Relaxed structures: amorphous In55Sn27Ga10Zn8 oxide

A learned potential made each cell by melting and quenching, and DFT then relaxed it at 0 K.

A cell of the glass, with its volume free (Ga4In22O64Sn11Zn3), relaxed in r2SCAN+rVV10:
104
Lattice="11.1316 0 0 0 11.1316 0 0 0 11.1316" pbc="T T T"
O 3.017 2.005 0.001
O 5.755 2.122 0.044
O 11.037 3.491 0.127
O 10.606 7.003 0.235
In 0.804 5.294 0.313
In 8.16 6.485 0.337
Ga 4.009 3.517 0.458
O 8.572 2.117 0.868
O 4.267 7.964 0.984
In 5.894 9.239 1.104
O 0.703 0.517 1.209
In 1.368 2.44 1.213
Sn 9.833 0.33 1.431
O 2.514 4.27 1.353
Sn 6.969 3.27 1.486
O 1.761 8.444 1.54
O 7.676 10.614 1.483
In 2.418 10.462 1.736
O 4.569 10.828 1.707
O 5.156 4.225 1.785
O 10.106 9.5 1.835
O 7.726 5.125 1.885
In 3.06 6.628 1.998
Sn 11.055 7.788 2.175
O 0.827 5.968 2.355
O 9.005 7.244 2.458
O 3.695 1.995 2.986
Ga 5.113 0.787 3.084
O 6.472 2.107 3.124
O 6.377 8.687 3.084
In 8.419 9.309 3.072
O 0.705 2.774 3.193
O 9.656 0.519 3.38
O 8.873 3.487 3.549
In 4.15 4.013 3.61
Sn 8.667 5.515 3.594
O 2.15 10.701 3.756
O 3.191 5.945 3.89
O 0.311 8.239 4.118
In 1.062 4.855 4.206
In 2.24 1.552 4.416
Sn 10.278 2.173 4.359
O 10.301 5.931 4.533
O 5.316 10.97 4.718
In 7.131 3.013 4.981
O 2.575 3.598 4.962
Sn 5.988 9.092 5.035
O 7.418 5.264 5.084
O 8.021 8.97 5.084
In 0.806 9.943 5.201
O 5.227 3.881 5.404
O 0.459 0.906 5.534
O 8.818 1.891 5.614
O 11.02 3.637 5.594
O 4.937 7.512 5.554
Zn 3.025 6.962 5.743
Ga 10.915 7.198 5.732
O 1.264 6.049 6.128
O 3.236 1.32 6.287
O 2.336 8.827 6.315
In 5.88 5.825 6.404
O 10.576 8.831 6.545
O 6.655 1.819 6.729
In 3.634 3.372 6.841
In 5.092 0.494 6.857
In 8.501 9.047 7.109
O 6.309 9.777 7.061
O 3.881 5.497 7.221
Zn 1.399 1.437 7.264
Sn 0.208 4.462 7.365
O 10.062 6.169 7.378
Sn 8.527 1.685 7.51
O 7.082 7.311 7.672
O 1.736 3.244 7.834
O 9.102 10.974 7.817
O 6.79 4.492 7.851
Zn 8.211 5.759 8.126
O 9.877 3.143 8.221
Sn 2.45 9.426 8.192
O 1.131 10.964 8.228
O 4.034 10.585 8.334
O 4.666 2.161 8.505
In 5.897 8.635 8.941
O 0.929 5.535 9.081
In 3.152 5.843 9.108
O 3.775 7.969 9.087
O 9.337 8.55 9.071
In 10.587 10.254 9.175
O 7.682 2.03 9.291
Sn 6.039 3.378 9.348
Sn 10.654 7.064 9.256
O 1.019 8.497 9.359
O 9.21 5.626 9.809
O 4.455 4.494 10.049
In 4.154 0.588 10.16
O 5.904 10.395 10.238
In 9.242 3.393 10.263
O 9.578 0.215 10.577
O 7.284 4.242 10.743
O 2.771 10.168 10.733
In 7.436 0.559 10.801
O 6.832 7.894 10.811
Ga 2.849 8.329 10.908
O 2.476 6.476 10.99

A cell of the glass, with its volume free (Ga4In22O62Sn10Zn3), relaxed in r2SCAN+rVV10:
101
Lattice="10.9864 0 0 0 10.9864 0 0 0 10.9864" pbc="T T T"
O 10.534 10.155 0.252
O 10.542 6.911 0.371
O 6.759 3.024 0.483
O 7.044 6.424 0.488
O 4.741 7.919 0.582
In 1.017 8.746 0.611
O 6.496 10.723 0.79
In 4.277 10.229 0.937
O 9.596 4.244 1.018
Sn 0.387 5.319 1.236
O 4.634 1.404 1.453
O 1.102 3.542 1.492
Sn 4.081 6.081 1.458
O 8.336 8.672 1.457
O 2.309 10.068 1.545
Zn 9.121 10.436 1.536
O 8.674 1.29 1.634
In 7.596 4.729 1.581
Sn 10.356 2.421 1.711
O 2.169 6.667 1.72
In 2.727 2.305 1.813
Sn 6.663 1.608 2.011
In 6.426 8.073 2.058
O 3.7 4.236 2.356
O 0.902 1.322 2.523
O 0.315 8.429 2.555
O 5.056 9.491 2.753
O 5.348 6.399 2.994
O 6.759 3.444 3.051
O 8.416 6.181 3.11
O 0.343 5.55 3.21
In 9.367 8.08 3.293
In 0.975 10.435 3.35
O 9.679 10.227 3.532
O 9.752 3.06 3.551
Sn 1.462 7.16 3.672
O 6.621 0.857 3.884
O 7.416 8.557 4.079
O 3.484 0.585 4.151
O 2.296 8.927 4.204
In 4.091 4.523 4.334
In 9.675 5.023 4.369
Sn 4.11 9.737 4.414
In 8.006 10.559 4.759
O 10.772 7.348 4.918
In 7.147 2.803 5.001
O 2.577 6.13 5.046
In 6.789 6.808 5.02
O 2.405 3.245 5.112
O 0.748 0.439 5.248
In 10.605 2.091 5.166
O 7.833 4.902 5.41
O 4.981 2.911 5.515
Ga 3.398 1.733 5.596
O 4.897 8.369 5.575
O 8.663 1.445 5.652
O 5.147 5.709 5.8
O 10.576 4.007 6.031
In 1.519 4.565 6.508
Sn 3.717 7.065 6.612
Ga 0.365 7.922 6.56
O 8.04 7.221 6.729
O 7.496 10.267 6.769
O 2.151 8.488 6.88
O 3.025 0.609 6.989
Zn 0.871 10.739 6.962
O 10.316 9.313 7.106
O 7.24 3.143 7.243
In 5.325 4.12 7.328
O 0.516 6.296 7.437
In 8.191 5.19 7.507
O 3.229 5.265 7.578
In 7.975 1.208 7.729
Sn 8.417 8.854 7.866
O 10.013 1.648 8.206
O 1.487 3.136 8.251
O 4.312 7.765 8.387
O 6.386 5.485 8.501
O 4.309 2.91 8.616
In 2.831 9.169 8.809
In 2.738 1.303 8.916
O 9.642 4.86 8.95
O 1.137 10.82 8.873
O 6.419 0.975 9.171
Sn 10.714 3.229 9.213
O 9.335 7.59 9.153
O 8.737 10.556 9.198
Sn 0.017 6.55 9.343
O 6.93 8.694 9.409
In 2.909 4.335 9.522
Ga 10.453 0.23 9.724
In 5.672 6.952 9.786
O 1.518 7.876 9.788
O 3.822 10.635 9.878
Ga 6.993 10.447 10.035
O 0.97 4.933 10.185
In 5.237 2.245 10.369
O 4.319 5.355 10.625
O 10.721 1.903 10.694
O 2.985 2.474 10.678
Zn 8.591 7.532 10.925

A cell of the glass, with its volume free (Ga4In20O59Sn10Zn3), relaxed in r2SCAN+rVV10:
96
Lattice="10.721 0 0 0 10.721 0 0 0 10.721" pbc="T T T"
O 5.504 1.526 0.034
In 4.402 10.438 0.124
O 4.257 4.836 0.447
In 10.679 6.511 0.505
O 3.73 8.418 0.491
O 8.732 10.368 0.541
O 7.895 2.46 0.674
O 0.582 8.689 0.762
O 2.442 0.477 0.918
O 1.802 3.851 0.948
O 6.646 6.715 0.916
O 10.471 2.136 0.967
In 7.544 8.58 0.973
O 9.652 4.716 1.366
Sn 6.019 2.611 1.633
Zn 2.817 7.225 1.668
O 9.175 7.489 2.015
In 9.005 1.053 2.131
Ga 3.264 4.348 2.128
In 7.982 5.728 2.201
O 4.539 10.486 2.313
Zn 0.247 3.457 2.419
O 0.946 6.61 2.419
O 6.948 1.124 2.598
Ga 2.716 10.541 2.62
O 4.351 2.958 2.748
O 6.729 4.147 2.737
Sn 0.085 8.462 2.801
O 3.466 6.012 3.064
O 2.184 8.819 3.137
O 6.982 8.803 3.055
O 10.262 10.343 3.089
O 1.9 3.717 3.576
O 9.82 2.303 3.683
Sn 6.012 10.453 3.679
O 2.094 0.88 3.968
In 1.281 5.58 4.199
O 7.517 6.225 4.246
O 9.994 5.073 4.542
In 5.905 4.609 4.613
In 3.45 7.772 4.585
In 0.16 0.809 4.7
In 3.298 2.396 4.687
Ga 6.53 7.81 4.752
O 10.487 7.883 4.757
O 5.091 9.023 4.821
O 4.987 1.068 4.944
O 7.627 0.13 5.03
Zn 9.133 3.411 5.175
O 5.186 6.494 5.377
Sn 9.082 6.556 5.561
O 7.216 3.147 5.684
O 4.281 3.915 5.785
O 2.241 6.425 5.783
O 2.63 8.983 6.136
Sn 6.543 1.237 6.185
O 7.768 8.072 6.205
O 10.56 2.917 6.468
O 0.042 10.582 6.481
In 0.691 8.523 6.616
O 2.905 1.603 6.72
O 8.386 5.146 6.938
In 3.914 5.828 6.989
In 3.707 10.438 7.002
O 10.387 6.671 7.148
O 5.813 10.234 7.196
In 0.431 4.573 7.685
In 10.278 1.344 7.877
O 5.937 2.008 7.924
In 3.951 2.916 7.924
In 7.104 3.796 7.897
Sn 7.058 8.993 8.049
O 2.454 4.685 8.167
O 5.211 4.66 8.3
O 8.666 10.157 8.502
O 4.061 7.116 8.628
O 6.766 7.148 8.585
O 8.527 2.265 8.749
In 8.688 6.347 8.677
O 0.847 8.51 8.736
O 3.378 10.022 9.022
O 0.317 2.955 9.23
O 0.469 0.413 9.518
O 10.269 5.267 9.525
Sn 2.656 8.165 9.548
O 7.661 4.713 9.746
O 3.076 2.655 9.762
In 7.366 0.866 9.902
In 5.562 6.051 9.986
Sn 10.188 9.498 9.987
O 6.377 9.646 10.04
Ga 2.679 4.61 10.113
O 9.086 7.812 10.095
Sn 9.317 3.545 10.381
O 1.989 6.402 10.498
Sn 1.457 1.862 10.611

A cell of the glass, with its volume free (Ga4In20O59Sn10Zn3), relaxed in r2SCAN+rVV10:
96
Lattice="10.7801 0 0 0 10.7801 0 0 0 10.7801" pbc="T T T"
O 2.043 1.676 0.08
O 6.467 4.294 0.341
O 9.244 6.02 0.284
In 6.198 9.789 0.328
Zn 9.604 8.024 0.513
Sn 3.152 10.735 0.539
O 0.93 4.131 0.707
O 4.23 8.976 0.749
O 7.106 0.971 0.861
O 9.58 2.097 1.203
O 10.206 10.2 1.415
Zn 2.645 2.877 1.508
O 3.515 6.493 1.739
O 6.413 6.557 1.698
Zn 8.614 0.317 2.027
O 3.969 1.114 2.056
O 2.178 9.942 2.202
Sn 10.68 3.409 2.3
In 5.378 4.785 2.255
O 10.124 7.764 2.317
Ga 3.361 8.302 2.336
O 6.924 9.774 2.301
O 8.827 4.603 2.741
Ga 0.476 9.205 2.651
In 5.947 0.985 2.764
O 1.238 1.906 2.816
O 3.518 3.934 2.775
O 6.373 3.05 2.91
In 6.443 7.964 3.187
O 0.65 5.036 3.375
O 1.855 7.741 3.399
Sn 9.799 6.225 3.479
In 2.691 5.682 3.648
O 4.614 8.845 3.602
In 2.786 0.794 3.78
O 7.87 1.053 3.94
O 4.958 5.949 4.033
O 9.944 2.849 4.119
Sn 7.998 3.18 4.053
O 7.989 6.943 4.081
O 0.033 9.786 4.368
O 4.756 0.931 4.701
In 10.681 1.05 4.681
O 6.83 9.443 5.106
O 2.799 9.902 5.252
O 10.359 6.962 5.353
In 1.406 8.231 5.4
O 6.878 3.848 5.539
Sn 4.826 9.593 5.492
O 1.738 1.479 5.57
O 2.219 6.198 5.718
Ga 7.829 0.206 5.765
In 8.518 8.024 5.757
In 5.801 5.815 5.883
In 5.253 2.582 6.102
O 9.278 1.326 6.19
O 4.994 7.745 6.376
O 6.456 0.982 6.703
O 9.688 4.157 6.687
In 0.663 5.335 6.702
O 7.535 6.565 6.803
O 8.787 9.668 6.858
Sn 2.29 0.248 7.077
O 4.906 4.413 7.226
O 1.204 9.235 7.288
O 4.116 10.055 7.465
O 3.683 1.849 7.619
Ga 8.678 5.399 7.644
In 9.86 2.292 7.87
O 0.987 1.345 8.314
O 10.24 6.342 8.265
In 4.889 8.126 8.389
In 5.438 0.754 8.483
O 1.29 4.424 8.535
O 2.988 7.472 8.83
O 6.35 9.617 8.905
In 8.459 9.639 8.867
O 6.46 2.541 8.993
O 7.455 5.177 8.973
In 2.435 2.812 9.071
Sn 1.19 8.313 9.104
Sn 5.579 4.328 9.163
O 9.08 0.841 9.389
O 9.528 3.546 9.504
O 5.329 6.45 9.702
O 10.192 8.953 9.69
Sn 10.735 5.139 9.996
O 1.78 9.995 10.049
O 3.753 4.146 10.078
O 4.745 0.515 10.342
In 3.204 6.184 10.513
O 1.123 6.788 10.486
In 0.088 0.607 10.562
In 7.929 2.588 10.605
O 7.718 8.271 10.597
Sn 7.267 6.247 10.727

A cell of the glass, with its volume free (Ga4In22O62Sn10Zn3), relaxed in r2SCAN+rVV10:
101
Lattice="10.918 0 0 0 10.918 0 0 0 10.918" pbc="T T T"
O 3.884 7.335 0.004
O 6.081 10.035 0.057
O 3.471 2.374 0.406
O 10.624 10.488 0.411
In 6.995 1.02 0.532
Zn 9.044 9.281 0.502
O 4.876 4.653 0.733
In 0.288 6.244 0.779
O 6.766 7.303 0.983
In 0.46 1.278 1.243
Sn 2.774 4.13 1.22
O 9.725 7.725 1.371
In 3.753 0.468 1.517
O 7.43 2.938 1.457
O 9.597 4.958 1.461
O 1.417 8.317 1.511
Ga 6.313 9.046 1.726
O 7.902 10.354 1.713
O 1.149 3.108 1.925
O 2.06 5.891 1.98
O 4.441 9.323 1.995
Sn 3.194 7.733 2.198
O 5.494 1.285 2.306
O 9.715 1.637 2.475
In 5.828 3.79 2.455
In 8.242 6.687 2.516
O 2.003 0.643 2.656
O 3.555 3.7 3.025
In 9.317 3.618 3.125
In 0.085 8.513 3.109
Ga 8.834 0.168 3.19
O 4.463 6.668 3.253
O 7.101 8.343 3.328
O 7.478 4.972 3.465
Sn 1.801 2.563 3.835
O 9.86 6.939 3.938
O 2.083 8.87 3.964
O 10.008 9.997 3.995
O 0.166 3.849 4.261
Sn 5.58 1.163 4.378
O 5.747 3.15 4.43
In 3.473 5.344 4.428
O 7.467 0.228 4.486
Ga 2.169 10.743 4.552
O 3.454 1.381 4.666
O 5.076 10.176 4.697
O 0.816 1.131 4.904
O 8.562 2.738 4.872
O 1.722 6.266 5.103
Sn 6.841 9.209 5.092
O 2.382 3.719 5.432
In 7.176 4.214 5.551
Ga 9.593 7.236 5.712
In 10.027 1.73 5.919
Sn 0.641 4.769 6.031
In 2.103 8.08 6.035
O 4.663 4.921 6.144
O 5.41 8.143 6.174
O 8.288 8.414 6.191
O 2.534 10.092 6.267
O 9.631 5.476 6.39
O 5.448 1.506 6.504
In 3.869 2.842 6.51
O 0.106 8.043 6.574
In 4.558 10.155 6.777
O 7.039 5.916 6.905
O 0.159 3.07 7.052
Sn 5.14 6.507 7.315
O 6.686 10.27 7.281
O 7.669 3.416 7.475
O 9.206 0.803 7.594
O 3.348 7.498 7.7
O 1.439 5.285 7.821
In 7.145 1.395 7.864
Sn 8.487 5.176 8.187
In 7.547 8.644 8.222
O 3.029 2.576 8.413
In 10.599 8.297 8.545
O 4.049 10.659 8.638
O 8.907 7.09 8.677
O 0.739 10.142 8.815
In 0.926 3.54 8.924
O 4.555 5.27 9.035
O 5.848 7.656 9.021
Zn 2.39 0.622 9.139
In 2.56 6.326 9.25
Sn 10.102 0.436 9.381
O 9.912 4.41 9.424
O 8.965 9.597 9.475
O 6.163 1.89 9.67
In 4.597 3.171 9.739
O 7.245 5.046 9.922
O 0.737 1.709 9.959
O 0.897 7.44 9.99
In 4.429 9.238 10.034
O 8.784 1.607 10.367
O 1.771 4.768 10.503
Sn 5.716 6.227 10.572
Zn 1.234 9.336 10.789
In 8.626 3.715 10.883
O 2.807 10.447 10.858
